Relaxed structures from a DFT study of randomly placed interstitial C atoms in NiSi2 (Fm-3m); 2.9 per 100 lattice sites

They can include metastable forms, forms that only their symmetry keeps from distorting, and reference structures, such as a clean host or a free molecule. Many lattices were held, and may come from another functional. Learned potentials proposed many of the starting structures, and made any amorphous part.

A periodic cell (6 C, 69 Ni and 138 Si atoms), relaxed in PBEsol with the lattice free:
213
Lattice="5.3916 -8.1617 8.1018 -10.8611 -8.2364 -2.724 8.1015 -8.1947 -10.8452" pbc="T T T"
Si -1.446 -14.922 -12.12
Ni -0.075 -16.377 -10.872
Ni -2.913 -13.751 -10.783
Ni 2.639 -13.697 -10.782
Ni 5.307 -10.92 -10.848
C -0.325 -12.247 -10.31
Si -1.444 -17.774 -9.562
Si 1.268 -17.756 -9.506
Si -4.168 -15.185 -9.505
Si 3.965 -12.274 -9.505
Si 6.709 -12.217 -9.477
Si 3.971 -9.589 -9.509
Si 6.693 -9.521 -9.516
Si -1.466 -15.133 -9.446
Si 1.259 -15.085 -9.443
Si 3.998 -15.057 -9.448
Si 1.246 -12.532 -9.404
Si -1.665 -12.635 -9.178
Ni -5.392 -13.772 -8.178
Ni 5.351 -13.609 -8.182
Ni 2.556 -10.985 -8.176
Ni -0.06 -19.112 -8.149
Ni -2.804 -16.495 -8.121
Ni 2.635 -16.451 -8.115
Ni -2.764 -10.945 -8.146
Ni 7.987 -10.845 -8.126
Ni 5.272 -8.244 -8.132
Ni -0.119 -13.909 -7.936
Si 6.747 -14.947 -6.852
Si 1.321 -20.456 -6.776
Si -1.426 -17.815 -6.786
Si 1.286 -17.805 -6.75
Si 4.038 -17.767 -6.773
Si -4.126 -15.108 -6.772
Si 3.986 -14.991 -6.839
Si -6.648 -12.357 -6.827
Si -4.081 -12.363 -6.797
Si 1.232 -12.366 -6.801
Si 3.963 -12.302 -6.813
Si 6.702 -12.266 -6.81
Si 9.37 -12.149 -6.798
Si -4.072 -9.553 -6.823
Si -1.401 -9.591 -6.833
Si 1.27 -9.615 -6.812
Si 3.951 -9.625 -6.807
Si 6.669 -9.551 -6.782
Si 4.013 -6.873 -6.771
Si 4.05 -20.437 -6.738
Si -1.481 -15.2 -6.684
Si 1.29 -15.159 -6.688
Si -1.427 -12.373 -6.724
Ni 5.388 -16.297 -5.559
Ni 8.09 -13.613 -5.463
Ni -5.294 -10.905 -5.457
Ni -2.767 -8.235 -5.487
Ni 2.691 -19.134 -5.388
Ni -0.093 -16.514 -5.35
Ni -2.788 -13.744 -5.411
Ni 2.625 -13.681 -5.445
Ni -0.098 -10.972 -5.448
Ni 5.332 -10.956 -5.44
Ni 2.66 -8.242 -5.439
Si 0.977 -7.171 -4.36
Si 9.536 -17.664 -4.178
Si 3.961 -17.612 -4.179
Si 6.859 -17.599 -4.238
Si 6.741 -15 -4.156
Si 9.504 -14.948 -4.157
Si 1.308 -20.487 -4.079
Si 6.802 -20.307 -4.114
Si -1.469 -17.826 -4.056
Si 1.229 -15.028 -4.088
Si 3.986 -15.041 -4.125
Si 12.115 -14.911 -4.117
Si -4.075 -12.314 -4.087
Si -1.465 -12.322 -4.075
Si 1.265 -12.333 -4.091
Si 3.985 -12.323 -4.11
Si 6.712 -12.299 -4.098
Si 9.435 -12.251 -4.115
Si -6.653 -12.19 -4.078
Si -1.495 -9.652 -4.121
Si 1.267 -9.657 -4.096
Si -4.061 -9.554 -4.055
Si 4.006 -9.575 -4.072
Si 6.7 -9.605 -4.086
Si -1.464 -6.896 -4.11
Si 4.053 -6.833 -4.074
Si 1.296 -17.82 -4.047
Si -4.152 -15.088 -4.033
Si -1.452 -15.096 -4.03
Si -6.614 -9.54 -4.025
Si -4.039 -6.873 -4.034
Si 1.297 -4.371 -4.041
Si 4.143 -20.534 -3.867
C -9.305 -8.508 -3.508
Ni 5.45 -18.708 -2.968
C 1.309 -5.978 -3.048
Ni 8.182 -16.305 -2.831
Ni -0.132 -13.656 -2.751
Ni 5.356 -13.721 -2.782
Ni -5.396 -13.617 -2.781
Ni -0.098 -19.156 -2.72
Ni -2.817 -16.442 -2.688
Ni 2.56 -16.348 -2.745
Ni 13.296 -16.205 -2.675
Ni 10.783 -13.558 -2.749
Ni -8.023 -10.953 -2.709
Ni -2.8 -10.977 -2.695
Ni 2.636 -10.961 -2.749
Ni 8.075 -10.938 -2.736
Ni -0.211 -8.434 -2.738
Ni 5.404 -8.235 -2.731
Ni -5.346 -8.22 -2.604
Ni -2.778 -5.703 -2.566
Ni 3.04 -5.293 -2.645
Si 1.679 -1.798 -1.778
Si -9.308 -9.288 -1.733
Si 3.996 -17.727 -1.451
Si 6.767 -17.666 -1.461
Si 6.728 -15.07 -1.462
Si 9.463 -14.998 -1.453
Si 3.98 -12.36 -1.474
Si 6.722 -12.354 -1.456
Si 1.24 -20.479 -1.377
Si -1.478 -17.844 -1.371
Si 1.258 -17.757 -1.384
Si 3.967 -15.058 -1.423
Si 1.176 -15.042 -1.397
Si -6.78 -12.258 -1.362
Si 1.244 -12.3 -1.411
Si 9.434 -12.28 -1.39
Si 1.291 -9.577 -1.399
Si 6.741 -9.565 -1.393
Si 3.98 -9.544 -1.425
Si 1.09 -6.837 -1.43
Si 4.138 -6.806 -1.386
Si -1.484 -15.047 -1.348
Si 12.021 -14.962 -1.328
Si -4.114 -12.32 -1.323
Si -1.419 -12.301 -1.341
Si -1.469 -9.658 -1.312
Si -6.756 -9.561 -1.336
Si -4.066 -9.605 -1.283
Si -1.401 -6.955 -1.283
Si -6.775 -6.833 -1.31
Si -4.147 -4.17 -1.3
Si 1.438 -4.152 -1.272
Si -1.516 -4.146 -1.253
Si -4.22 -14.905 -1.176
Si -4.099 -6.907 -1.214
Ni 5.354 -10.991 -0.183
Ni 5.355 -16.377 -0.07
Ni 2.565 -13.701 -0.123
Ni 8.086 -13.732 -0.139
Ni 2.618 -8.081 -0.142
Ni -0.153 -16.418 -0.001
Ni -5.437 -10.942 0.05
Ni -0.041 -10.942 -0.003
Ni -0.066 -5.405 0
Ni -2.705 -13.626 0.062
Ni -2.731 -8.275 0.122
Si 3.95 -12.291 1.101
Si 3.744 -6.489 1.064
Si -1.341 -18.051 1.16
Si 3.913 -15.062 1.211
Si 6.729 -15.052 1.221
Si 9.485 -12.453 1.224
Si 6.695 -12.417 1.168
Si 6.796 -9.786 1.224
Si 1.319 -9.461 1.24
Si 4.105 -9.459 1.163
Si 1.26 -15.011 1.32
Si -6.849 -12.272 1.338
Si 1.37 -12.244 1.322
Si -1.398 -6.801 1.348
Si 1.277 -6.729 1.334
Si 1.266 -3.864 1.301
Si -4.069 -12.303 1.406
Si -1.325 -12.302 1.411
Si -4.084 -9.631 1.423
Si -1.339 -9.594 1.397
Si -3.982 -15.092 1.47
Si -1.323 -14.939 1.465
C -2.858 -17.684 2.095
Ni 5.259 -13.719 2.439
Ni 2.749 -10.775 2.449
C 4.915 -6.746 2.423
Ni 8.11 -11.278 2.522
Ni 5.645 -8.474 2.61
Ni -5.424 -13.619 2.744
Ni -0.01 -8.146 2.673
Ni 2.51 -5.238 2.656
Ni 0.154 -13.533 2.769
Ni -2.679 -10.948 2.754
Ni -2.538 -16.035 3.03
Si 4.322 -12.031 3.532
Si 6.615 -10.019 3.769
Si 1.426 -9.487 3.946
Si -1.323 -9.526 4.025
Si 4.092 -9.471 3.957
Si 1.341 -6.742 3.985
Si 4.054 -6.55 4.042
Si -1.263 -12.232 4.101
Si -4.1 -14.828 4.205
Si -1.177 -14.799 4.225
Si 1.652 -12.07 4.159
C 3.379 -12.119 5.057
Ni 0.121 -10.837 5.34
Ni 2.764 -8.081 5.279
Ni 5.263 -11.011 5.418
Ni -2.679 -13.539 5.495
Si 4.043 -9.499 6.751

A periodic cell (6 C, 69 Ni and 138 Si atoms), relaxed in PBEsol with the lattice free:
213
Lattice="8.1616 8.2235 -5.4853 -10.7806 8.165 -2.6778 -0.0448 8.1584 13.5491" pbc="T T T"
Si -3.961 15.036 -6.827
Si -1.256 15.079 -6.779
Ni 0.13 11.014 -5.497
Ni -2.632 13.672 -5.472
Si -3.979 9.624 -4.168
Si 1.368 9.564 -4.16
Si -1.271 9.669 -4.17
Si 4.151 12.331 -4.152
Si 1.458 12.386 -4.181
Si -1.245 15.046 -4.17
Si 4.082 6.804 -4.115
Si 4.099 9.535 -4.129
Si 6.8 9.56 -4.078
Si -1.264 12.315 -4.145
Si -4.006 12.379 -4.071
Si -4.021 14.986 -4.067
Si 1.458 15.069 -4.142
Si -6.718 12.373 -4.02
Ni -0.076 8.16 -2.86
Ni 2.744 10.985 -2.871
Ni -2.599 16.356 -2.858
Ni 2.707 5.446 -2.802
Ni 5.433 8.139 -2.782
Ni -5.337 8.203 -2.787
Ni -2.645 10.995 -2.793
Ni 0.095 13.698 -2.829
Ni -8.012 10.923 -2.723
Ni -5.399 13.712 -2.616
Si 1.297 9.657 -1.588
Si -3.998 17.768 -1.576
Si 1.333 6.814 -1.533
Si -3.911 9.486 -1.502
Si 6.814 9.539 -1.5
Si -1.323 9.566 -1.479
Si 4.108 9.614 -1.543
Si -1.281 12.347 -1.488
Si 1.405 12.317 -1.474
Si 4.11 12.348 -1.527
Si 1.41 4.105 -1.389
Si -3.978 6.835 -1.359
Si -1.303 6.763 -1.43
Si 4.042 6.838 -1.383
Si -6.686 9.518 -1.413
Si -4.001 12.297 -1.436
Si -1.279 15.01 -1.442
Si -3.927 15.118 -1.387
Si 1.408 15.059 -1.442
Si -1.29 17.642 -1.402
Si -4.054 4.001 -1.274
Si -1.3 4.022 -1.29
Si -6.664 6.883 -1.323
Si -9.374 9.617 -1.325
Si -6.631 12.173 -1.287
Si -6.481 14.815 -0.885
Ni 2.612 8.326 -0.4
Ni 5.514 11.009 -0.29
Ni 0.01 10.963 -0.167
Ni 2.755 13.697 -0.161
Ni -5.39 16.691 -0.206
Ni -2.664 19.009 -0.204
Ni -2.585 8.163 -0.084
Ni -5.227 10.728 -0.145
Ni -2.594 13.66 -0.095
Ni 0.088 5.424 -0.019
Ni -5.306 5.528 0.002
Ni -8.036 8.234 0.006
Ni 0.026 16.308 0.014
Ni 0.036 0.103 0.072
Ni -2.69 2.665 0.064
Ni -7.95 13.131 0.339
C -5.607 15.051 0.763
Si 1.276 7.095 1.021
Si 4.095 9.541 0.976
Si -3.666 11.936 1.002
Si 4.198 12.356 1.112
Si -1.243 9.55 1.223
Si 1.402 9.596 1.162
Si 1.418 12.314 1.194
Si 6.803 12.308 1.178
Si -1.293 4.087 1.338
Si -1.287 6.805 1.29
Si -3.973 6.854 1.337
Si -3.947 9.435 1.305
Si -1.231 12.258 1.292
Si -1.322 14.95 1.35
Si 1.396 14.949 1.313
Si 4.091 15.02 1.257
Si -4.048 17.643 1.305
Si -1.429 17.65 1.31
Si 1.356 17.695 1.334
Si 1.432 4.06 1.407
Si -9.402 9.529 1.382
Si -6.657 9.561 1.36
Si -9.484 12.097 1.516
Si -1.49 20.3 1.469
Si -6.471 12.057 1.647
Si -4.084 14.499 1.6
Si -6.948 14.626 1.935
Ni 2.914 10.966 2.235
C 2.525 6.745 2.272
C -4.723 12.663 2.279
C -3.148 20.516 2.302
Ni -2.654 5.485 2.647
Ni -0.05 8.215 2.639
Ni -2.536 10.785 2.641
Ni 5.501 13.728 2.581
Ni -0.007 2.696 2.695
Ni -5.357 8.183 2.7
Ni 0.074 13.554 2.705
Ni -2.762 16.219 2.696
Ni 2.751 16.343 2.651
Ni -0.051 18.994 2.717
Ni -8.055 10.784 2.844
Ni -2.535 22.209 2.868
Ni -5.615 13.745 3.541
Si 6.453 11.953 3.683
Si 1.487 6.843 3.863
Si 4.031 12.291 3.89
Si -4.011 20.337 3.943
Si -1.29 4.144 3.973
Si -4.017 6.814 4.028
Si -1.324 6.827 4.028
Si -4.035 9.55 4.042
C 2.178 10.653 3.956
Si -1.361 12.237 4.046
Si -1.317 14.938 4.028
Si 1.419 14.971 3.988
Si 4.121 14.985 4.004
Si -1.391 17.652 4.014
Si 1.377 17.693 4.007
Si -1.386 9.506 4.093
Si 3.761 9.576 4.121
Si -4.006 12.103 4.052
Si -9.492 12.243 4.128
Si 6.798 15.074 4.052
Si -6.818 17.666 4.099
Si -4.092 17.699 4.056
Si -1.274 20.575 4.102
Si -6.742 9.433 4.151
Si 1.285 12.242 4.229
Si 1.039 9.301 4.334
Si -4.057 15.151 4.281
Si -6.983 12.174 4.366
Si -6.969 15.116 4.481
Ni 0.081 16.333 5.305
Ni -2.651 19.142 5.327
Ni 0.015 5.479 5.372
Ni -2.725 8.171 5.418
Ni 5.249 10.781 5.367
Ni -2.718 13.601 5.386
Ni 2.746 13.629 5.356
Ni 5.378 16.419 5.403
Ni 2.674 19.061 5.422
Ni -5.405 10.83 5.47
Ni 0.107 21.905 5.47
Ni 2.531 8.047 5.561
Ni -0.224 10.906 5.569
Ni -5.416 16.458 5.635
Ni -8.332 13.568 5.695
Si -1.221 17.835 6.606
Si 1.309 12.262 6.747
Si 4.068 12.252 6.697
Si 1.366 14.971 6.704
Si 4.067 14.988 6.717
Si -1.292 15.059 6.665
Si 1.355 17.698 6.725
Si -4.005 20.482 6.712
Si -1.307 20.498 6.718
Si -1.33 6.845 6.761
Si -4.078 9.498 6.813
Si 1.255 9.564 6.831
Si -4.123 12.244 6.816
Si 6.75 15.125 6.8
Si 4.042 17.722 6.761
Si -6.737 17.853 6.849
Si -4.059 17.92 6.751
Si 1.438 20.525 6.755
Si 1.215 6.75 6.921
Si -1.476 9.539 6.866
Si -6.9 12.128 6.861
Si -1.484 12.282 6.855
Si -4.034 14.844 6.866
Si -6.797 14.978 6.932
Si -9.472 15.129 6.893
Ni -2.577 16.692 7.909
Ni 5.441 13.637 8.033
Ni 2.671 10.926 8.089
Ni -0.012 13.628 8.069
Ni 2.694 16.33 8.084
Ni -0.063 8.258 8.177
Ni -2.805 10.886 8.22
Ni -5.618 13.446 8.184
Ni -8.048 16.473 8.183
Ni -5.407 19.27 8.156
C -3.107 14.957 8.487
Si 1.303 12.257 9.445
Si 4.041 12.322 9.389
Si -1.467 14.832 9.375
Si 1.313 14.989 9.404
Si -4.134 9.498 9.533
Si -1.424 9.53 9.537
Si 1.346 9.579 9.488
Si -1.383 12.243 9.5
Si -6.801 15 9.501
Si -6.676 17.804 9.472
Si -6.885 12.149 9.582
Si -4.16 12.16 9.56
Si -9.361 15.141 9.636
Si -4.343 14.632 9.749
Ni -0.021 10.883 10.838
Ni -2.739 13.45 10.986
Si -1.375 9.531 12.219
Si 1.339 9.583 12.213

A periodic cell (6 C, 69 Ni and 138 Si atoms), relaxed in PBEsol with the lattice free:
213
Lattice="-2.6448 -13.5504 -0.0203 -10.9042 2.7626 -8.145 5.4617 -2.7643 -13.5884" pbc="T T T"
Si -6.953 -9.56 -20.533
Si -4.09 -1.374 -20.39
Si -6.834 -12.164 -20.341
Si -6.667 -6.788 -20.238
Si -6.489 -4.307 -20.209
Ni -5.479 -13.524 -18.996
Ni -8.207 -10.746 -18.999
Ni -5.396 -8.203 -18.919
Ni -5.285 -2.76 -18.942
Si -9.491 -12.166 -17.671
Si -6.838 -12.169 -17.7
Si -4.085 -12.166 -17.676
Si -1.308 -6.818 -17.657
Si -1.34 -4.086 -17.653
Si -6.742 -1.336 -17.73
Si -1.393 -1.312 -17.691
Si -6.841 -9.474 -17.644
Si -4.04 -9.515 -17.59
Si -6.769 -6.842 -17.575
Si -4.003 -6.836 -17.63
Si -6.682 -4.075 -17.584
Si -3.988 -4.138 -17.604
Si -4.085 -1.334 -17.605
Ni -2.697 -13.464 -16.378
Ni -5.49 -10.895 -16.348
Ni -2.626 -8.16 -16.262
Ni -8.291 -8.124 -16.289
Ni 0.008 -5.441 -16.331
Ni -2.669 -2.693 -16.317
Ni -8.029 -2.62 -16.32
Ni -5.492 0.027 -16.285
Ni 0.147 -10.871 -16.221
Ni -5.326 -5.522 -16.239
Si -1.316 -14.783 -15.022
Si -1.31 -12.169 -14.959
Si -4.034 -12.147 -15.002
Si -6.956 -9.597 -15.031
Si -4.134 -9.542 -15.01
Si 1.276 -6.863 -15.032
Si -6.839 -6.805 -14.979
Si -6.736 -4.094 -14.981
Si -3.991 -4.087 -14.953
Si -1.243 -3.974 -14.982
Si -4.068 -1.354 -14.991
Si -1.342 -1.3 -15
Si 1.431 -12.353 -14.939
Si -9.553 -12.247 -14.933
Si -6.79 -12.208 -14.95
Si -9.553 -9.523 -14.908
Si -1.226 -9.446 -14.901
Si 1.415 -9.415 -14.889
Si -3.85 -6.786 -14.879
Si -1.314 -6.711 -14.891
Si 1.448 -4.081 -14.938
Si -6.793 -1.33 -14.908
Si -9.508 -6.79 -14.774
Ni 3.144 -5.765 -14.684
Ni -5.348 -13.54 -13.668
Ni -2.63 -10.801 -13.655
Ni -5.765 -8.337 -13.684
Ni -5.39 -2.748 -13.673
Ni 0.031 -2.543 -13.657
Ni 0.021 -13.51 -13.572
Ni -8.232 -10.944 -13.572
Ni -8.11 -5.389 -13.608
Ni -2.523 -5.192 -13.553
Ni 0.055 -8.008 -13.482
Ni 5.339 -2.751 -13.46
Ni -8.26 -0.057 -13.528
Ni 2.695 -10.519 -13.364
C -4.054 -7.643 -13.252
C 3.194 -5.879 -12.767
Si -3.882 -9.317 -12.388
Si -6.715 -12.21 -12.335
Si -3.959 -12.181 -12.324
Si -6.66 -4.174 -12.277
Si -9.484 -4.105 -12.261
Si 1.34 -3.894 -12.32
Si -9.396 -1.621 -12.275
Si -6.798 -1.478 -12.297
Si -4.014 -1.421 -12.326
Si -1.276 -14.864 -12.225
Si 1.394 -14.856 -12.228
Si -9.532 -12.294 -12.21
Si -1.343 -12.161 -12.238
Si 1.319 -12.102 -12.17
Si -6.883 -9.575 -12.205
Si -1.318 -9.414 -12.181
Si -9.47 -6.811 -12.219
Si -6.791 -6.838 -12.229
Si -1.247 -6.66 -12.169
Si 1.578 -6.679 -12.159
Si 3.998 -4.24 -12.184
Si -4.038 -4.011 -12.234
Si -1.228 -3.896 -12.221
Si -1.375 -1.304 -12.243
Si -9.492 -9.577 -12.131
Si 1.349 -9.35 -12.072
Si -3.695 -6.461 -11.947
Ni -5.403 -0.183 -11.051
Ni -5.213 -10.766 -11.048
Ni -2.665 -13.561 -10.88
Ni -10.837 -5.407 -10.882
Ni 0.128 -5.292 -10.947
Ni -7.921 -2.933 -10.87
Ni 2.742 -2.722 -10.879
Ni -10.845 -10.899 -10.801
Ni -0.065 -10.84 -10.838
Ni -8.179 -8.134 -10.809
Ni -5.358 -5.464 -10.839
Ni -2.69 -2.706 -10.845
Ni 2.868 -8.194 -10.726
Ni -2.577 -8.071 -10.736
C -10.205 -1.251 -10.689
Si -6.434 -12.474 -9.883
Si -11.953 -7.048 -9.766
Si -3.983 -12.158 -9.563
C -7.765 -11.306 -9.554
Si -6.844 -9.627 -9.635
Si 1.532 -6.653 -9.614
Si -6.741 1.331 -9.643
Si -1.332 -12.213 -9.488
Si 1.315 -12.202 -9.522
Si -12.211 -9.561 -9.465
Si -4.013 -9.466 -9.545
Si -1.29 -9.455 -9.452
Si 1.388 -9.505 -9.528
Si -9.468 -6.789 -9.45
Si -6.732 -6.837 -9.504
Si -1.246 -6.629 -9.535
Si -9.386 -4.174 -9.491
Si -6.697 -4.191 -9.451
Si -4.05 -4.07 -9.472
Si -1.328 -4.082 -9.526
Si 1.437 -4.053 -9.49
Si -6.694 -1.369 -9.546
Si -4.076 -1.408 -9.515
Si -1.346 -1.36 -9.485
Si 1.338 -1.39 -9.528
Si -9.524 -9.479 -9.411
Si -4.03 -6.818 -9.433
Si -9.635 1.394 -9.441
Si -9.112 -1.625 -9.28
Ni 0.17 -7.919 -8.436
Ni 0.03 -13.628 -8.162
Ni -2.69 -10.857 -8.157
Ni -5.414 -8.184 -8.17
Ni 0.005 -2.766 -8.167
Ni -8.088 0.083 -8.17
Ni -10.818 -8.131 -8.067
Ni -8.079 -5.509 -8.089
Ni -2.695 -5.427 -8.125
Ni -5.447 -2.709 -8.129
Ni -2.741 0.009 -8.146
Ni -10.63 -2.823 -8.011
Ni -8.163 -10.637 -7.818
Si 1.491 -6.724 -6.854
Si -1.391 -1.397 -6.853
Si -1.316 -12.289 -6.811
Si -4.069 -12.183 -6.812
Si -6.752 -12.141 -6.777
Si -4.078 -9.482 -6.814
Si -6.725 -6.812 -6.754
Si -4.021 -6.807 -6.764
Si -6.765 -4.076 -6.763
Si -4.068 -4.064 -6.799
Si -1.38 -4.066 -6.78
Si 1.381 -4.116 -6.847
Si 1.326 -1.447 -6.776
Si -6.781 -1.322 -6.784
Si -4.146 -1.283 -6.797
Si -6.738 -9.377 -6.673
C -0.223 -8.656 -6.728
Si -1.177 -6.986 -6.672
Si -9.503 -6.778 -6.707
Si -9.422 -4.183 -6.684
Si -9.402 -1.293 -6.74
Si -6.884 1.443 -6.724
Si -9.519 -9.37 -6.633
Si -1.583 -9.817 -6.505
Ni -2.698 -13.605 -5.558
Ni 0.009 -5.424 -5.485
Ni -2.817 -2.625 -5.504
Ni -5.372 -10.783 -5.412
Ni -5.398 -5.423 -5.42
Ni -8.114 -2.706 -5.417
Ni -5.505 0.054 -5.407
Ni 0.039 -11.077 -5.297
Ni -2.801 -8.175 -5.348
Ni -8.083 -8.036 -5.295
Si -4.032 -12.213 -4.189
Si -1.411 -3.943 -4.191
Si -1.528 -1.217 -4.157
Si -1.316 -12.424 -4.074
Si -6.825 -12.07 -4.142
Si -1.339 -9.565 -4.064
Si -1.32 -6.796 -4.067
Si -4.055 -4.02 -4.108
Si 1.288 -1.402 -4.083
Si -4.131 -1.284 -4.083
Si -4.023 -9.535 -3.973
Si -6.694 -9.405 -4.041
Si -6.707 -6.731 -3.986
Si -4.023 -6.743 -4.029
Ni -2.641 -11.063 -2.824
Ni -2.865 0.21 -2.789
Ni -2.657 -5.333 -2.745
Ni -0.281 -2.381 -2.743
Si -0.806 -4.498 -1.601
Si -4.079 -12.128 -1.357
Si -1.427 -1.02 -1.442
Si -1.281 -6.845 -1.3
C -2.411 -9.489 -0.494
